Relaxed structures from a DFT study of B on Si's site in Si3N4 (P63/m)

They can include metastable forms, forms that only their symmetry keeps from distorting, and reference structures, such as a clean host or a free molecule. Many lattices were held, and may come from another functional. Learned potentials proposed many of the starting structures, and made any amorphous part.

A supercell with the defect (1 B, 48 N and 35 Si atoms, charge -1), relaxed in HSE06:
84
Lattice="3.8027 -6.5865 -5.8122 3.8027 6.5865 -5.8122 7.6055 0 5.8122" pbc="T T T"
N 10.006 -0.204 -9.444
N 6.584 2.158 -9.439
N 6.168 -1.933 -9.343
B 5.381 -1.499 -7.991
Si 10.021 -1.159 -7.992
Si 7.393 2.665 -7.994
Si 7.744 -2.631 -6.568
N 6.17 -1.934 -6.639
Si 5.184 1.097 -6.573
N 10.002 -0.199 -6.545
Si 9.829 1.526 -6.54
N 6.585 2.156 -6.546
Si 5.393 -1.523 -5.153
N 5.177 -4.621 -5.081
Si 3.588 -3.914 -5.08
N 3.797 -2.201 -5.072
N 8.592 -2.155 -5.11
N 11.392 -2.195 -5.094
Si 10.013 -1.156 -5.094
N 5.199 0.204 -5.085
N 12.822 0.205 -5.088
N 8.988 1.974 -5.087
Si 7.391 2.665 -5.094
N 4.793 4.422 -5.064
N 7.601 4.386 -5.091
Si 6.211 5.425 -5.08
Si 12.992 -1.523 -5.015
N 6.229 -1.966 -3.66
Si 6.025 -5.062 -3.633
N 7.617 -4.385 -3.629
N 10.4 -4.389 -3.623
Si 7.824 -2.66 -3.64
N 2.395 -0.206 -3.631
N 10.003 -0.207 -3.641
Si 12.795 1.096 -3.599
Si 5.167 1.166 -3.644
Si 9.825 1.514 -3.632
N 3.79 2.216 -3.634
N 6.589 2.168 -3.638
N 11.421 2.178 -3.623
Si 3.939 3.956 -3.602
N 10.033 4.608 -3.627
N 5.188 -4.609 -2.18
Si 11.241 -3.847 -2.177
N 3.801 -2.201 -2.178
N 8.666 -2.172 -2.188
N 11.522 -2.151 -2.178
Si 5.393 -1.516 -2.203
Si 2.419 -1.156 -2.177
Si 10.117 -1.164 -2.185
N 12.813 0.108 -2.18
N 5.198 0.213 -2.184
N 8.982 1.968 -2.181
Si 7.393 2.672 -2.183
N 4.819 4.416 -2.179
N 7.605 4.389 -2.182
Si 9.2 5.061 -2.158
Si 9.006 -5.426 -0.72
N 7.618 -4.384 -0.73
N 10.4 -4.39 -0.734
Si 7.835 -2.665 -0.739
N 6.239 -1.962 -0.741
N 2.397 -0.209 -0.72
N 10.004 -0.209 -0.726
Si 5.172 1.168 -0.727
Si 2.208 1.523 -0.727
Si 9.823 1.514 -0.727
N 3.793 2.213 -0.725
N 6.588 2.17 -0.729
N 11.419 2.18 -0.737
Si 11.611 3.899 -0.71
N 10.022 4.604 -0.693
N 8.622 -2.173 0.732
Si 5.396 -1.521 0.724
Si 10.033 -1.156 0.726
N 5.219 0.211 0.73
N 8.977 1.965 0.724
Si 7.394 2.679 0.726
Si 7.82 -2.691 2.185
Si 5.203 1.164 2.189
Si 9.813 1.524 2.184
N 8.618 -2.177 3.644
N 5.227 0.205 3.639
N 8.974 1.937 3.635

A supercell with the defect (1 B, 48 N and 35 Si atoms, charge -1), relaxed in PBEsol:
84
Lattice="3.8027 -6.5865 -5.8122 3.8027 6.5865 -5.8122 7.6055 0 5.8122" pbc="T T T"
N 10.012 -0.19 -9.442
N 6.57 2.154 -9.438
N 6.169 -1.944 -9.333
B 5.385 -1.51 -7.991
Si 10.03 -1.147 -7.991
Si 7.379 2.667 -7.993
Si 7.753 -2.63 -6.57
N 6.172 -1.941 -6.649
Si 5.175 1.084 -6.575
N 10.007 -0.186 -6.544
Si 9.824 1.54 -6.541
N 6.571 2.151 -6.545
Si 5.4 -1.537 -5.155
N 5.167 -4.612 -5.081
Si 3.572 -3.913 -5.079
N 3.798 -2.202 -5.069
N 11.391 -2.194 -5.094
N 8.602 -2.15 -5.113
Si 10.021 -1.144 -5.094
N 5.193 0.191 -5.087
N 12.82 0.191 -5.089
N 8.98 1.986 -5.088
Si 7.376 2.665 -5.093
N 4.803 4.427 -5.062
N 7.601 4.385 -5.091
Si 6.22 5.437 -5.078
Si 12.998 -1.539 -5.013
N 6.239 -1.976 -3.662
Si 6.019 -5.048 -3.633
N 7.618 -4.385 -3.63
N 10.386 -4.389 -3.621
Si 7.84 -2.662 -3.641
N 2.4 -0.193 -3.63
N 10.006 -0.195 -3.64
Si 12.786 1.083 -3.599
Si 5.157 1.154 -3.646
Si 9.819 1.529 -3.632
N 3.791 2.218 -3.637
N 6.577 2.163 -3.637
N 11.423 2.177 -3.624
Si 3.95 3.956 -3.601
N 10.042 4.597 -3.626
N 5.18 -4.598 -2.181
Si 11.226 -3.843 -2.176
N 3.802 -2.201 -2.177
N 8.683 -2.17 -2.191
N 11.53 -2.149 -2.177
Si 5.4 -1.53 -2.203
Si 10.129 -1.152 -2.184
Si 2.429 -1.143 -2.176
N 12.808 0.089 -2.181
N 5.192 0.201 -2.185
N 8.973 1.98 -2.181
Si 7.378 2.673 -2.183
N 4.833 4.418 -2.18
N 7.605 4.389 -2.181
Si 9.207 5.046 -2.156
Si 8.998 -5.438 -0.72
N 7.619 -4.384 -0.731
N 10.386 -4.39 -0.734
Si 7.852 -2.666 -0.74
N 6.25 -1.971 -0.741
N 2.404 -0.196 -0.718
N 10.007 -0.196 -0.726
Si 5.162 1.156 -0.728
Si 2.202 1.536 -0.728
Si 9.817 1.529 -0.727
N 3.792 2.215 -0.725
N 6.575 2.166 -0.728
N 11.42 2.179 -0.739
Si 11.626 3.897 -0.709
N 10.029 4.59 -0.689
N 8.635 -2.17 0.731
Si 5.403 -1.535 0.724
Si 10.042 -1.144 0.727
N 5.216 0.198 0.73
N 8.968 1.975 0.723
Si 7.378 2.681 0.727
Si 7.836 -2.693 2.185
Si 5.195 1.152 2.189
Si 9.807 1.538 2.184
N 8.631 -2.173 3.645
N 5.226 0.191 3.639
N 8.961 1.941 3.635

A supercell with the defect (1 B, 48 N and 35 Si atoms, charge -1), relaxed in RPBE:
84
Lattice="3.8027 -6.5865 -5.8122 3.8027 6.5865 -5.8122 7.6055 0 5.8122" pbc="T T T"
N 10.008 -0.193 -9.442
N 6.575 2.151 -9.438
N 6.171 -1.941 -9.336
B 5.386 -1.508 -7.991
Si 10.028 -1.148 -7.991
Si 7.382 2.665 -7.993
Si 7.752 -2.629 -6.57
N 6.174 -1.938 -6.646
Si 5.178 1.086 -6.575
N 10.003 -0.188 -6.544
Si 9.824 1.537 -6.54
N 6.576 2.149 -6.545
Si 5.4 -1.534 -5.154
N 5.167 -4.617 -5.081
Si 3.575 -3.914 -5.079
N 3.798 -2.201 -5.069
N 11.391 -2.194 -5.094
N 8.598 -2.147 -5.113
Si 10.018 -1.145 -5.093
N 5.198 0.193 -5.086
N 12.825 0.193 -5.089
N 8.98 1.981 -5.088
Si 7.379 2.664 -5.093
N 4.799 4.43 -5.063
N 7.601 4.385 -5.091
Si 6.217 5.435 -5.078
Si 12.998 -1.536 -5.014
N 6.239 -1.971 -3.661
Si 6.019 -5.051 -3.633
N 7.618 -4.385 -3.63
N 10.39 -4.392 -3.621
Si 7.837 -2.66 -3.641
N 2.396 -0.195 -3.63
N 10.001 -0.197 -3.64
Si 12.79 1.085 -3.599
Si 5.16 1.156 -3.645
Si 9.819 1.526 -3.632
N 3.791 2.217 -3.636
N 6.58 2.16 -3.637
N 11.423 2.178 -3.624
Si 3.948 3.957 -3.602
N 10.042 4.602 -3.626
N 5.18 -4.603 -2.18
Si 11.228 -3.844 -2.176
N 3.802 -2.201 -2.177
N 8.678 -2.167 -2.19
N 11.527 -2.15 -2.177
Si 5.4 -1.527 -2.203
Si 10.125 -1.154 -2.184
Si 2.426 -1.145 -2.176
N 12.813 0.093 -2.181
N 5.196 0.203 -2.185
N 8.973 1.975 -2.181
Si 7.38 2.672 -2.183
N 4.829 4.42 -2.18
N 7.605 4.389 -2.182
Si 9.207 5.049 -2.157
Si 9.001 -5.437 -0.72
N 7.619 -4.384 -0.73
N 10.389 -4.393 -0.734
Si 7.849 -2.665 -0.74
N 6.25 -1.966 -0.741
N 2.4 -0.198 -0.718
N 10.002 -0.198 -0.726
Si 5.165 1.158 -0.728
Si 2.202 1.533 -0.728
Si 9.817 1.526 -0.727
N 3.792 2.215 -0.725
N 6.579 2.164 -0.729
N 11.42 2.179 -0.739
Si 11.623 3.9 -0.709
N 10.029 4.595 -0.69
N 8.631 -2.167 0.731
Si 5.403 -1.532 0.724
Si 10.04 -1.145 0.727
N 5.22 0.2 0.73
N 8.968 1.97 0.723
Si 7.381 2.68 0.727
Si 7.833 -2.691 2.185
Si 5.198 1.153 2.189
Si 9.807 1.535 2.184
N 8.626 -2.169 3.645
N 5.231 0.193 3.638
N 8.96 1.935 3.635
